Relaxed point defects in AlLiN4Be4 (C2/m)

Each is one defect in a periodic cell, named by the atoms that it adds and removes. Nearby atoms may have rearranged, and its site needn't be the most stable one. Unless it was free, the lattice is the bulk crystal's, which may come from another functional.

One N vacancy (Al12Be48Li12N47, charge +3), loosely relaxed in r2SCAN:
119
Lattice="-0.0172 0 9.857 9.9236 0 0.0171 4.9618 8.6069 0.0086" pbc="T T T"
N 1.59 -0.001 1.292
N 6.574 2.848 1.304
N 11.535 5.757 1.313
N 4.155 1.449 1.369
N 9.089 1.402 1.401
N 4.156 4.261 1.371
N 9.118 4.345 1.38
N 9.118 7.159 1.378
N 14.053 7.204 1.41
N 11.569 2.87 1.479
N 6.61 5.735 1.471
Be 3.268 0 1.596
Be 8.264 2.888 1.595
Be 3.302 5.717 1.589
Be 0.868 1.463 1.698
Be 3.249 2.882 1.714
Be 5.802 4.345 1.709
Be 10.763 4.259 1.716
Be 8.213 5.721 1.723
Be 5.831 7.14 1.706
Be 5.641 1.692 1.891
Be 10.603 6.914 1.9
Be 13.539 8.606 1.981
Be 4.082 1.363 3.14
Be 6.662 2.917 3.079
Be 4.17 4.33 3.116
Be 9.132 4.273 3.125
Be 6.546 5.734 3.147
Be 11.623 5.686 3.087
Be 4.204 7.009 3.146
Be 9.043 7.244 3.149
Be 6.582 8.605 3.052
Be 9.165 1.597 3.155
Be 11.505 2.872 3.155
Be 11.497 8.605 3.458
N 5.818 1.448 3.57
N 10.778 7.154 3.584
N 3.221 0 3.651
N 0.837 1.39 3.694
N 8.225 2.891 3.676
N 5.812 4.241 3.702
N 10.774 4.363 3.712
N 13.186 5.712 3.682
N 5.797 7.214 3.704
N 13.181 8.606 3.687
N 3.306 2.852 3.767
N 8.269 5.751 3.776
Al 4.983 8.606 4.944
Al 2.457 1.438 4.951
Al 7.49 1.481 4.984
Al 4.933 2.902 4.963
Li 9.937 2.889 4.965
Al 2.472 4.283 4.951
Al 7.434 4.319 4.96
Li 4.975 5.715 4.955
Al 9.896 5.703 4.972
Al 12.451 7.124 4.99
Al 7.419 7.166 4.959
Li 9.847 8.605 4.983
N 6.602 2.857 6.09
N 11.565 5.747 6.098
N 6.607 8.606 6.111
N 9.066 1.377 6.169
N 4.11 1.483 6.159
N 1.696 2.869 6.222
N 4.099 4.254 6.176
N 9.061 4.35 6.186
N 6.658 5.736 6.231
N 9.071 7.121 6.168
N 14.027 7.226 6.177
N 11.626 8.605 6.163
Be 5.748 1.361 6.746
Be 8.346 2.877 6.734
Be 3.384 5.726 6.724
Be 8.329 8.605 6.724
Be 10.707 1.489 6.772
Be 3.304 2.867 6.827
Be 10.699 4.239 6.775
Be 5.738 4.364 6.767
Be 8.266 5.736 6.836
Be 5.744 7.114 6.763
Be 10.709 7.24 6.754
Be 13.215 8.605 6.832
Be 4.089 1.403 8.127
Be 9.059 1.466 8.146
Be 6.651 2.869 8.102
Be 4.088 4.334 8.139
Be 9.05 4.269 8.149
Be 11.612 5.735 8.109
Be 9.051 7.2 8.135
Be 6.654 8.605 8.106
Be 14.021 7.137 8.153
Be 1.654 2.867 8.264
Be 6.616 5.737 8.273
N 8.26 2.866 8.393
N 3.297 5.738 8.384
N 8.26 8.605 8.389
Be 11.573 8.605 8.352
N 0.788 1.392 8.482
N 5.759 1.461 8.502
N 5.753 4.258 8.488
N 10.715 4.344 8.497
N 10.72 7.142 8.51
N 5.749 7.211 8.49
N 3.348 2.865 8.555
N 8.309 5.739 8.564
N 13.257 8.605 8.593
Li 2.454 1.434 9.829
Li 7.506 1.573 9.771
Al 4.946 2.879 9.796
Li 9.923 2.877 9.849
Li 2.463 4.29 9.833
Li 7.424 4.316 9.844
Li 4.96 5.726 9.839
Al 9.909 5.725 9.803
Li 12.468 7.031 9.779
Li 7.416 7.17 9.837
Al 4.967 8.604 9.803
Li 9.738 8.606 9.772

One N vacancy (Al12Be48Li12N47, charge -1), loosely relaxed in r2SCAN:
119
Lattice="-0.0172 0 9.857 9.9236 0 0.0171 4.9618 8.6069 0.0086" pbc="T T T"
Li 2.457 1.435 0.006
Al 4.987 2.81 0.009
Li 9.926 2.898 0.024
Li 2.499 4.291 0.013
Li 7.462 4.312 0.018
Li 4.966 5.708 0.017
Al 9.951 5.794 0.018
Li 7.418 7.169 0.014
Al 14.84 8.605 0.037
N 1.579 -0.001 1.3
N 6.578 2.78 1.299
N 11.541 5.825 1.309
Be 5.974 1.101 1.44
N 4.211 1.414 1.356
N 9.051 1.375 1.376
N 4.166 4.246 1.384
N 9.126 4.359 1.392
N 9.172 7.19 1.365
N 14.011 7.229 1.385
N 1.653 2.871 1.464
N 6.61 5.734 1.472
Be 10.935 7.507 1.451
Be 7.984 0.001 1.579
Be 10.745 1.465 1.748
Be 8.254 2.874 1.668
Be 5.829 4.293 1.742
Be 13.217 5.729 1.676
Be 5.783 7.142 1.742
Be 8.241 8.606 1.651
Be 3.284 2.841 1.77
Be 10.789 4.314 1.753
Be 8.245 5.764 1.778
Be 1.628 0 3.037
Be 6.564 2.764 3.035
Be 11.527 5.841 3.045
Be 4.296 1.339 3.08
Be 9.069 1.418 3.115
Be 11.497 2.875 3.148
Be 4.176 4.342 3.117
Be 9.135 4.262 3.127
Be 6.533 5.73 3.139
Be 14.03 7.187 3.123
Be 9.256 7.266 3.089
Be 6.507 0 3.248
N 3.265 0 3.612
N 8.209 2.857 3.628
N 13.171 5.745 3.636
N 0.834 1.381 3.67
N 5.812 4.235 3.679
N 10.774 4.369 3.687
N 5.796 7.223 3.678
N 5.805 1.485 3.84
N 3.303 2.869 3.753
N 8.265 5.736 3.761
N 10.767 7.121 3.846
N 13.235 8.604 3.858
Al 2.486 1.437 4.899
Li 9.907 2.856 4.92
Al 7.432 4.285 4.908
Al 12.393 4.319 4.918
Li 4.946 5.747 4.912
Al 7.448 7.168 4.906
Al 7.416 1.407 4.985
Al 4.962 2.844 4.968
Al 9.924 5.76 4.978
Al 12.377 7.196 4.994
Li 9.928 8.606 4.996
Al 14.863 8.605 4.984
N 6.625 2.889 6.134
N 11.587 5.717 6.143
N 6.605 8.605 6.077
N 9.066 1.388 6.212
N 4.091 1.477 6.198
N 1.695 2.868 6.192
N 4.107 4.244 6.155
N 9.068 4.358 6.165
N 6.659 5.736 6.2
N 9.051 7.127 6.205
N 14.027 7.215 6.221
N 11.623 8.604 6.194
Be 8.339 2.884 6.726
Be 5.747 4.367 6.749
Be 3.378 5.716 6.718
Be 5.758 7.109 6.749
Be 8.301 8.606 6.725
Be 5.775 1.296 6.821
Be 10.72 1.493 6.758
Be 3.29 2.876 6.812
Be 10.709 4.235 6.757
Be 8.253 5.727 6.821
Be 10.736 7.306 6.829
Be 13.148 8.605 6.9
Be 4.076 1.421 8.101
Be 9.073 1.461 8.116
Be 6.64 2.881 8.08
Be 11.601 5.721 8.088
Be 4.111 7.141 8.108
Be 9.038 7.182 8.109
Be 6.638 8.605 8.148
Be 4.101 4.324 8.167
Be 9.062 4.278 8.172
Be 1.65 2.868 8.287
Be 6.612 5.735 8.294
N 8.267 2.878 8.39
N 3.304 5.725 8.382
N 8.241 8.605 8.386
N 0.8 1.398 8.48
N 5.733 1.495 8.503
N 5.755 4.275 8.489
N 10.717 4.327 8.496
N 10.694 7.108 8.511
N 5.763 7.203 8.487
N 3.332 2.874 8.557
N 8.295 5.729 8.566
N 13.288 8.605 8.602
Be 11.544 8.606 8.924
Li 7.58 1.668 9.764
Li 12.541 6.935 9.774
Li 9.599 8.604 9.763

One N vacancy (Al12Be48Li12N47, charge -3), loosely relaxed in r2SCAN:
119
Lattice="-0.0172 0 9.857 9.9236 0 0.0171 4.9618 8.6069 0.0086" pbc="T T T"
Al 4.945 2.775 0.024
Li 9.937 2.92 0.041
Li 2.482 4.298 0.032
Li 7.446 4.306 0.041
Li 4.979 5.688 0.033
Al 9.914 5.857 0.054
Al 14.806 8.604 0.109
N 1.559 0.001 1.301
N 4.083 1.482 1.258
N 6.565 2.757 1.296
N 11.534 5.855 1.301
N 9.019 7.121 1.269
Be 6 0.997 1.365
N 9.095 1.386 1.42
N 4.143 4.254 1.399
N 9.107 4.35 1.409
N 14.065 7.216 1.425
Be 11.067 7.665 1.381
N 11.551 2.907 1.495
N 6.582 5.692 1.487
Be 8.183 8.603 1.538
Be 8.253 2.856 1.688
Be 13.217 5.748 1.696
Be 10.766 1.491 1.766
Be 3.259 2.841 1.788
Be 5.797 4.266 1.754
Be 10.761 4.34 1.764
Be 8.214 5.761 1.8
Be 5.808 7.116 1.76
Be 13.089 8.6 1.944
Be 9.506 7.585 2.846
Be 4.529 1.019 2.863
Be 1.655 0.001 3.034
Be 6.557 2.732 3.024
Be 11.521 5.882 3.028
Be 6.253 0 3.093
Be 4.137 4.338 3.132
Be 9.1 4.268 3.141
Be 9.15 1.452 3.168
Be 11.509 2.925 3.166
Be 6.542 5.679 3.158
Be 4.189 7.154 3.16
N 3.267 -0.001 3.608
N 8.214 2.829 3.639
N 13.177 5.776 3.647
N 0.885 1.409 3.68
N 5.781 4.206 3.684
N 10.746 4.398 3.689
N 5.849 7.197 3.688
N 3.241 2.971 3.797
N 8.198 5.629 3.806
N 8.445 -0.001 3.873
N 5.823 1.495 3.853
N 10.782 7.111 3.86
Al 2.538 1.449 4.829
Al 7.505 7.156 4.833
Al 7.43 1.373 4.934
Al 4.926 2.829 4.913
Al 7.414 4.253 4.926
Al 12.376 4.35 4.932
Li 4.961 5.728 4.949
Al 9.888 5.775 4.918
Al 12.391 7.232 4.94
Li 9.922 2.874 4.956
Al 4.999 8.606 4.998
Li 9.929 8.603 4.994
N 6.622 2.878 6.139
N 11.583 5.726 6.144
N 6.613 8.606 6.075
N 9.071 1.388 6.236
N 4.081 1.482 6.173
N 1.679 2.882 6.226
N 4.102 4.255 6.176
N 9.065 4.346 6.182
N 6.64 5.718 6.238
N 9.043 7.12 6.18
N 14.035 7.215 6.244
N 11.638 8.605 6.173
Be 8.328 2.87 6.741
Be 3.364 5.734 6.73
Be 8.269 8.604 6.698
Be 5.791 1.322 6.788
Be 10.732 1.495 6.764
Be 3.282 2.884 6.801
Be 5.735 4.337 6.757
Be 10.695 4.261 6.765
Be 8.245 5.716 6.809
Be 5.774 7.106 6.754
Be 10.754 7.278 6.795
Be 13.147 8.605 6.909
Be 4.07 1.417 8.079
Be 9.076 1.457 8.133
Be 6.632 2.87 8.114
Be 11.591 5.729 8.121
Be 4.117 7.145 8.118
Be 9.029 7.181 8.083
Be 4.091 4.324 8.16
Be 9.056 4.28 8.18
Be 6.625 8.604 8.182
Be 11.564 2.885 8.265
Be 6.604 5.718 8.254
N 8.26 2.868 8.414
N 3.298 5.733 8.401
N 8.231 8.604 8.357
N 0.798 1.402 8.491
N 5.717 1.493 8.472
N 3.32 2.875 8.539
N 5.744 4.264 8.499
N 10.707 4.336 8.503
N 8.283 5.726 8.547
N 10.677 7.107 8.478
N 5.76 7.198 8.498
N 13.273 8.604 8.64
Be 11.469 8.602 8.952
Li 7.613 1.609 9.814
Li 12.589 6.983 9.809
Li 9.552 8.59 9.777
Li 2.421 1.497 9.855
Li 7.381 7.101 9.865

One N vacancy (Al12Be48Li12N47, charge -2, atomic moments summing to 0.6 μB), loosely relaxed in r2SCAN:
119
Lattice="-0.0172 0 9.857 9.9236 0 0.0171 4.9618 8.6069 0.0086" pbc="T T T"
Al 4.959 2.8 0.014
Li 9.934 2.908 0.035
Li 2.489 4.289 0.029
Li 7.451 4.314 0.036
Li 4.974 5.698 0.027
Al 9.924 5.808 0.026
Al 14.825 8.605 0.077
N 1.573 -0.001 1.296
N 4.142 1.451 1.282
N 6.567 2.759 1.304
N 11.532 5.846 1.311
N 9.102 7.155 1.291
Be 5.945 1.03 1.382
N 9.093 1.385 1.408
N 4.156 4.253 1.395
N 9.118 4.352 1.402
N 14.055 7.22 1.415
Be 10.914 7.587 1.39
N 11.572 2.893 1.493
N 6.607 5.711 1.484
Be 8.203 8.606 1.55
Be 8.252 2.865 1.681
Be 13.215 5.739 1.689
Be 10.77 1.484 1.759
Be 3.281 2.836 1.798
Be 5.813 4.278 1.752
Be 10.774 4.328 1.764
Be 8.242 5.768 1.808
Be 5.808 7.123 1.753
Be 13.116 8.606 1.878
Be 4.489 1.075 2.928
Be 9.451 7.529 2.934
Be 1.651 0 3.031
Be 6.559 2.747 3.033
Be 11.522 5.86 3.04
Be 4.151 4.339 3.13
Be 9.113 4.266 3.139
Be 4.171 7.145 3.145
Be 9.134 1.462 3.153
Be 11.513 2.911 3.163
Be 6.549 5.694 3.155
Be 11.261 8.606 3.169
N 8.215 2.838 3.637
N 13.177 5.766 3.645
N 8.234 8.606 3.617
N 0.869 1.397 3.677
N 5.792 4.217 3.684
N 10.754 4.388 3.691
N 5.832 7.208 3.685
N 3.255 2.954 3.792
N 8.216 5.65 3.8
N 13.323 8.605 3.829
N 5.819 1.496 3.866
N 10.781 7.108 3.872
Al 2.525 1.451 4.849
Al 4.933 2.839 4.933
Li 9.92 2.873 4.95
Al 7.416 4.259 4.924
Al 12.378 4.344 4.932
Li 4.959 5.73 4.941
Al 9.895 5.765 4.94
Al 7.487 7.154 4.856
Al 7.423 1.395 4.952
Al 12.385 7.209 4.96
Al 4.976 8.605 4.968
Li 9.927 8.605 5.028
N 6.622 2.884 6.144
N 6.608 8.606 6.064
N 9.066 1.382 6.213
N 4.081 1.481 6.181
N 1.682 2.879 6.221
N 4.101 4.255 6.173
N 9.063 4.348 6.181
N 6.643 5.724 6.231
N 11.583 5.721 6.153
N 9.042 7.121 6.189
N 14.028 7.221 6.221
N 11.634 8.605 6.18
Be 8.329 2.871 6.736
Be 3.367 5.731 6.727
Be 5.765 7.112 6.746
Be 8.271 8.605 6.704
Be 5.786 1.322 6.794
Be 10.726 1.49 6.756
Be 3.283 2.884 6.806
Be 5.736 4.344 6.758
Be 10.697 4.256 6.766
Be 8.245 5.717 6.815
Be 10.748 7.28 6.802
Be 13.148 8.605 6.899
Be 4.068 1.422 8.077
Be 9.071 1.458 8.131
Be 6.635 2.872 8.106
Be 11.596 5.729 8.114
Be 4.11 7.145 8.121
Be 9.029 7.18 8.085
Be 4.091 4.328 8.159
Be 9.053 4.275 8.17
Be 6.628 8.605 8.169
Be 11.563 2.88 8.271
Be 6.602 5.723 8.26
N 8.261 2.867 8.407
N 3.299 5.736 8.398
N 8.23 8.604 8.361
N 0.794 1.398 8.485
N 5.72 1.49 8.48
N 3.322 2.877 8.545
N 5.744 4.265 8.501
N 10.707 4.337 8.508
N 10.681 7.111 8.488
N 5.756 7.204 8.492
N 8.284 5.725 8.554
N 13.271 8.605 8.626
Be 11.499 8.605 8.904
Li 9.568 8.605 9.728
Li 7.598 1.617 9.812
Li 12.562 6.985 9.819
Li 2.43 1.488 9.851
Li 7.391 7.115 9.86

One N vacancy (Al12Be48Li12N47, atomic moments summing to 0.5 μB), loosely relaxed in r2SCAN:
119
Lattice="-0.0172 0 9.857 9.9236 0 0.0171 4.9618 8.6069 0.0086" pbc="T T T"
Al 14.845 8.605 0.034
N 6.574 2.804 1.306
N 11.538 5.802 1.314
N 6.546 8.606 1.308
N 4.193 1.431 1.37
N 9.073 1.382 1.39
N 4.163 4.252 1.379
N 9.124 4.353 1.387
N 9.155 7.175 1.378
N 14.033 7.222 1.398
N 1.652 2.871 1.463
N 6.612 5.735 1.471
Be 5.89 1.25 1.635
Be 8.257 2.876 1.648
Be 10.855 7.363 1.635
Be 8.242 8.606 1.641
Be 10.763 1.466 1.733
Be 3.274 2.855 1.747
Be 5.823 4.311 1.724
Be 10.784 4.297 1.736
Be 13.22 5.727 1.655
Be 5.801 7.141 1.726
Be 8.141 0 1.798
Be 8.237 5.751 1.756
Be 1.628 0 3.038
Be 6.584 2.821 3.043
Be 4.215 1.369 3.103
Be 9.115 1.477 3.127
Be 11.5 2.873 3.148
Be 4.176 4.341 3.113
Be 9.137 4.264 3.122
Be 6.538 5.732 3.14
Be 11.547 5.787 3.051
Be 4.152 7.128 3.118
Be 9.18 7.237 3.111
Be 11.478 8.605 3.271
N 8.213 2.869 3.635
N 13.175 5.735 3.644
N 8.215 8.605 3.63
N 0.837 1.384 3.679
N 5.813 4.24 3.684
N 10.776 4.365 3.692
N 5.798 7.22 3.688
N 5.809 1.479 3.753
N 3.307 2.862 3.756
N 8.269 5.742 3.764
N 10.771 7.126 3.764
N 13.222 8.605 3.782
Al 2.475 1.434 4.916
Li 9.916 2.869 4.933
Al 7.433 4.295 4.925
Al 12.396 4.31 4.933
Li 4.955 5.735 4.925
Al 7.437 7.17 4.923
Al 7.426 1.43 4.966
Al 4.959 2.857 4.957
Al 9.922 5.746 4.966
Al 12.388 7.173 4.975
Al 4.954 8.605 4.954
Li 9.91 8.605 4.974
N 6.616 2.877 6.117
N 11.578 5.727 6.126
N 6.607 8.605 6.088
N 9.061 1.383 6.186
N 4.095 1.479 6.181
N 1.696 2.867 6.199
N 4.104 4.248 6.158
N 9.065 4.355 6.167
N 6.658 5.736 6.208
N 9.057 7.124 6.189
N 14.023 7.221 6.195
N 11.624 8.605 6.173
Be 8.336 2.877 6.724
Be 3.375 5.724 6.716
Be 8.312 8.604 6.725
Be 5.763 1.321 6.785
Be 10.714 1.489 6.761
Be 3.296 2.874 6.816
Be 10.705 4.237 6.761
Be 5.743 4.364 6.753
Be 8.258 5.728 6.825
Be 5.752 7.113 6.752
Be 10.725 7.281 6.793
Be 13.172 8.605 6.865
Be 4.081 1.414 8.112
Be 9.066 1.46 8.129
Be 6.643 2.875 8.093
Be 11.605 5.727 8.1
Be 4.104 7.142 8.12
Be 9.042 7.189 8.12
Be 6.64 8.605 8.144
Be 4.096 4.329 8.159
Be 9.058 4.273 8.167
Be 1.651 2.868 8.285
Be 6.613 5.735 8.294
N 8.262 2.868 8.392
N 3.3 5.734 8.383
N 8.249 8.605 8.39
N 0.793 1.397 8.481
N 5.741 1.482 8.491
N 5.754 4.268 8.49
N 10.716 4.334 8.497
N 10.703 7.12 8.499
N 5.755 7.205 8.488
N 3.339 2.87 8.559
N 8.301 5.732 8.567
N 13.274 8.605 8.591
Be 11.552 8.604 8.677
Li 4.721 0 9.785
Li 7.537 1.596 9.8
Li 12.5 7.007 9.808
Li 2.451 1.428 9.856
Al 4.965 2.827 9.856
Li 9.905 2.887 9.872
Li 2.478 4.299 9.858
Li 7.442 4.303 9.866
Li 4.944 5.718 9.864
Al 9.927 5.777 9.864
Li 7.412 7.176 9.864

One N vacancy (Al12Be48Li12N47, charge +2, atomic moments summing to 0.5 μB), loosely relaxed in r2SCAN:
119
Lattice="-0.0172 0 9.857 9.9236 0 0.0171 4.9618 8.6069 0.0086" pbc="T T T"
N 6.574 2.844 1.309
N 11.535 5.761 1.318
N 6.551 8.606 1.305
N 4.166 1.449 1.375
N 9.09 1.395 1.397
N 4.158 4.257 1.374
N 9.12 4.347 1.383
N 9.127 7.157 1.384
N 14.052 7.21 1.405
N 11.572 2.869 1.482
N 6.61 5.736 1.473
Be 8.264 2.883 1.602
Be 3.302 5.72 1.593
Be 8.235 8.606 1.609
Be 0.86 1.464 1.701
Be 3.256 2.873 1.722
Be 5.809 4.338 1.71
Be 10.77 4.267 1.72
Be 8.219 5.731 1.732
Be 5.822 7.14 1.71
Be 5.724 1.556 1.855
Be 10.687 7.05 1.862
Be 13.377 8.606 1.926
Be 4.109 1.375 3.13
Be 9.155 1.557 3.142
Be 6.638 2.904 3.067
Be 4.17 4.339 3.114
Be 9.132 4.266 3.123
Be 6.543 5.736 3.147
Be 11.6 5.701 3.076
Be 4.193 7.048 3.133
Be 9.071 7.232 3.139
Be 6.588 8.606 3.051
Be 11.504 2.869 3.155
Be 11.507 8.606 3.306
N 5.816 1.459 3.614
N 10.778 7.145 3.625
N 0.838 1.387 3.693
N 8.219 2.882 3.663
N 5.812 4.246 3.701
N 10.774 4.359 3.71
N 13.181 5.722 3.671
N 5.8 7.217 3.702
N 8.196 8.605 3.654
N 13.196 8.605 3.714
N 3.305 2.857 3.769
N 8.267 5.747 3.778
Al 2.462 1.435 4.945
Al 2.472 4.293 4.946
Li 4.965 5.723 4.947
Al 4.974 8.605 4.941
Al 7.458 1.457 4.962
Al 4.943 2.89 4.952
Li 9.927 2.881 4.956
Al 7.434 4.311 4.955
Al 9.905 5.714 4.961
Al 12.42 7.147 4.971
Al 7.423 7.169 4.953
Li 9.886 8.606 4.961
N 6.602 2.857 6.095
N 11.564 5.747 6.104
N 6.607 8.606 6.109
N 9.059 1.376 6.168
N 4.109 1.484 6.163
N 1.695 2.867 6.221
N 4.1 4.252 6.172
N 9.062 4.352 6.181
N 6.658 5.737 6.23
N 9.071 7.121 6.171
N 14.021 7.227 6.177
N 11.626 8.605 6.19
Be 8.34 2.872 6.73
Be 3.378 5.73 6.721
Be 8.332 8.605 6.725
Be 5.747 1.362 6.753
Be 10.703 1.487 6.769
Be 3.304 2.868 6.826
Be 10.7 4.24 6.773
Be 5.739 4.362 6.764
Be 8.266 5.735 6.834
Be 5.742 7.115 6.761
Be 10.709 7.24 6.762
Be 13.215 8.605 6.838
Be 4.089 1.403 8.132
Be 9.058 1.464 8.148
Be 6.649 2.87 8.109
Be 4.091 4.332 8.148
Be 11.611 5.734 8.118
Be 9.051 7.2 8.141
Be 6.65 8.605 8.118
Be 9.053 4.271 8.156
Be 14.02 7.138 8.156
Be 1.654 2.867 8.266
Be 6.616 5.737 8.275
Be 11.574 8.605 8.344
N 8.259 2.866 8.395
N 3.297 5.737 8.386
N 8.259 8.605 8.393
N 10.71 1.394 8.499
N 5.757 1.462 8.504
N 5.754 4.26 8.491
N 10.716 4.343 8.499
N 10.719 7.14 8.513
N 5.749 7.209 8.49
N 3.348 2.864 8.56
N 8.31 5.739 8.568
N 13.261 8.605 8.596
Li 2.454 1.43 9.838
Li 7.494 1.552 9.794
Al 4.953 2.864 9.827
Li 2.466 4.292 9.841
Li 7.428 4.312 9.85
Li 4.956 5.726 9.846
Al 9.915 5.74 9.835
Li 12.457 7.051 9.803
Li 7.416 7.174 9.846
Al 4.952 8.605 9.831
Li 9.763 8.606 9.798
Li 9.918 2.878 9.855
